Relaxed crystal structures

SrTa2N4 (Cmcm), relaxed in r2SCAN+rVV10:
{"group": "Cmcm", "cell": {"a": 3.126, "b": 10.492, "c": 10.626}, "sites": [["Sr", "4c", 0, 0.1101, 0.25], ["Ta", "8f", 0, 0.3648, 0.0736], ["N", "4a", 0, 0, 0], ["N", "4c", 0, 0.4246, 0.25], ["N", "8f", 0, 0.2553, 0.604]]}

Sr2MgN2 (I4/mmm), relaxed in r2SCAN+rVV10:
{"group": "I4/mmm", "cell": {"a": 3.82, "c": 13.662}, "sites": [["Mg", "2a", 0, 0, 0], ["Sr", "4e", 0, 0, 0.3346], ["N", "4e", 0, 0, 0.1434]]}

SrMg2N2 (P-3m1), relaxed in r2SCAN+rVV10:
{"group": "P-3m1", "cell": {"a": 3.601, "c": 6.326}, "sites": [["Sr", "1a", 0, 0, 0], ["Mg", "2d", "1/3", "2/3", 0.6307], ["N", "2d", "1/3", "2/3", 0.2804]]}

BaSrMg4N4 (P-3m1), relaxed in r2SCAN+rVV10:
{"group": "P-3m1", "cell": {"a": 3.632, "c": 13.014}, "sites": [["Sr", "1a", 0, 0, 0], ["Ba", "1b", 0, 0, 0.5], ["Mg", "2d", "1/3", "2/3", 0.3053], ["Mg", "2d", "1/3", "2/3", 0.8212], ["N", "2d", "1/3", "2/3", 0.1356], ["N", "2d", "1/3", "2/3", 0.6519]]}

BaSr2Mg6N6 (P-31m), relaxed in r2SCAN+rVV10:
{"group": "P-31m", "cell": {"a": 6.281, "c": 6.454}, "sites": [["Ba", "1a", 0, 0, 0], ["Sr", "2c", "1/3", "2/3", 0], ["Mg", "6k", 0.3348, 0, 0.6277], ["N", "6k", 0.3371, 0, 0.2856]]}

BaSr3Mg8N8 (P2/m), relaxed in r2SCAN+rVV10:
{"group": "P2/m", "cell": {"a": 8.983, "b": 3.614, "c": 8.968, "beta": 91.43}, "sites": [["Ba", "1a", 0, 0, 0], ["Sr", "1g", 0.5, 0, 0.5], ["Sr", "2n", 0.2508, 0.5, 0.2513], ["N", "2m", 0.3115, 0, 0.0231], ["N", "2n", 0.5545, 0.5, 0.2781], ["N", "2m", 0.8053, 0, 0.5313], ["N", "2n", 0.0642, 0.5, 0.7663], ["Mg", "2m", 0.4841, 0, 0.8514], ["Mg", "2n", 0.727, 0.5, 0.1056], ["Mg", "2m", 0.9789, 0, 0.3544], ["Mg", "2n", 0.2335, 0.5, 0.5981]]}

BaSr3Mg8N8 (P2/m), relaxed in r2SCAN+rVV10:
{"group": "P2/m", "cell": {"a": 6.27, "b": 3.616, "c": 12.844, "beta": 89.94}, "sites": [["Ba", "1a", 0, 0, 0], ["Sr", "1e", 0.5, 0.5, 0], ["Sr", "1c", 0, 0, 0.5], ["Sr", "1h", 0.5, 0.5, 0.5], ["N", "2m", 0.3375, 0, 0.1445], ["N", "2n", 0.8301, 0.5, 0.1483], ["N", "2m", 0.3335, 0, 0.6367], ["N", "2n", 0.8329, 0.5, 0.6388], ["Mg", "2m", 0.3348, 0, 0.3186], ["Mg", "2n", 0.8324, 0.5, 0.3183], ["Mg", "2m", 0.3341, 0, 0.8101], ["Mg", "2n", 0.8317, 0.5, 0.8101]]}

SrBe2N2 (I4/mcm), relaxed in r2SCAN:
{"group": "I4/mcm", "cell": {"a": 5.598, "c": 7.567}, "sites": [["Sr", "4a", 0, 0, 0.25], ["Be", "8h", 0.1271, 0.6271, 0], ["N", "8h", 0.332, 0.832, 0]]}

BaSrBe4N4 (P4/nbm), relaxed in r2SCAN+rVV10:
{"group": "P4/nbm", "origin": 1, "cell": {"a": 5.617, "c": 7.942}, "sites": [["Sr", "2a", 0, 0, 0], ["Ba", "2b", 0, 0, 0.5], ["Be", "8m", 0.1277, 0.6277, 0.2339], ["N", "8m", 0.3328, 0.8328, 0.2344]]}

NaSr2LaBe8N8 (P422), relaxed in r2SCAN:
{"group": "P422", "cell": {"a": 5.578, "c": 7.385}, "sites": [["Sr", "1a", 0, 0, 0], ["Sr", "1c", 0.5, 0.5, 0], ["La", "1b", 0, 0, 0.5], ["Na", "1d", 0.5, 0.5, 0.5], ["Be", "8p", 0.1327, 0.6216, 0.2597], ["N", "8p", 0.328, 0.8356, 0.2573]]}

BaSrBe4N4 (I4/mcm), relaxed in r2SCAN+rVV10:
{"group": "I4/mcm", "cell": {"a": 5.608, "c": 16.042}, "sites": [["Sr", "4c", 0, 0, 0], ["Ba", "4a", 0, 0, 0.25], ["Be", "16l", 0.1278, 0.6278, 0.1184], ["N", "16l", 0.3327, 0.8327, 0.1184]]}

BaSrBe4N4 (P4/mbm), relaxed in r2SCAN+rVV10:
{"group": "P4/mbm", "cell": {"a": 5.617, "c": 15.889}, "sites": [["Ba", "4e", 0, 0, 0.1322], ["Sr", "4e", 0, 0, 0.3821], ["Be", "4g", 0.1284, 0.6284, 0], ["N", "4g", 0.3335, 0.8335, 0], ["Be", "8k", 0.3723, 0.8723, 0.2651], ["N", "8k", 0.1673, 0.6673, 0.2649], ["Be", "4h", 0.127, 0.627, 0.5], ["N", "4h", 0.332, 0.832, 0.5]]}

BaSrBe4N4 (P4/mmm), relaxed in r2SCAN+rVV10:
{"group": "P4/mmm", "cell": {"a": 3.129, "c": 10.543}, "sites": [["Ba", "1a", 0, 0, 0], ["Sr", "1d", 0.5, 0.5, 0.5], ["Be", "4i", 0, 0.5, 0.2572], ["N", "2g", 0, 0, 0.3401], ["N", "2h", 0.5, 0.5, 0.1754]]}
